Relaxed crystal structures

Ca5Bi3O (I4/mcm), relaxed in r2SCAN+rVV10:
{"group": "I4/mcm", "cell": {"a": 8.345, "c": 14.527}, "sites": [["Ca", "4c", 0, 0, 0], ["Ca", "16l", 0.1451, 0.6451, 0.154], ["Bi", "4a", 0, 0, 0.25], ["Bi", "8h", 0.3509, 0.8509, 0], ["O", "4b", 0, 0.5, 0.25]]}

CaRhBi2 (Cmcm), relaxed in r2SCAN+rVV10:
{"group": "Cmcm", "cell": {"a": 4.47, "b": 18.825, "c": 5.108}, "sites": [["Ca", "4c", 0, 0.107, 0.25], ["Rh", "4c", 0, 0.3181, 0.25], ["Bi", "4c", 0, 0.4563, 0.25], ["Bi", "4c", 0, 0.7381, 0.25]]}

CaRhBi2 (P4/nmm), relaxed in LDA:
{"group": "P4/nmm", "origin": 2, "cell": {"a": 4.463, "c": 9.565}, "sites": [["Ca", "2c", 0.25, 0.25, 0.2345], ["Rh", "2a", 0.75, 0.25, 0], ["Bi", "2b", 0.75, 0.25, 0.5], ["Bi", "2c", 0.25, 0.25, 0.8402]]}

Ca9Sn3O2 (P4/mmm), relaxed in r2SCAN+rVV10:
{"group": "P4/mmm", "cell": {"a": 4.845, "c": 14.637}, "sites": [["Ca", "2f", 0, 0.5, 0], ["Ca", "4i", 0, 0.5, 0.3367], ["Ca", "2g", 0, 0, 0.1767], ["Ca", "1b", 0, 0, 0.5], ["Sn", "2h", 0.5, 0.5, 0.1694], ["Sn", "1d", 0.5, 0.5, 0.5], ["O", "2g", 0, 0, 0.3373]]}
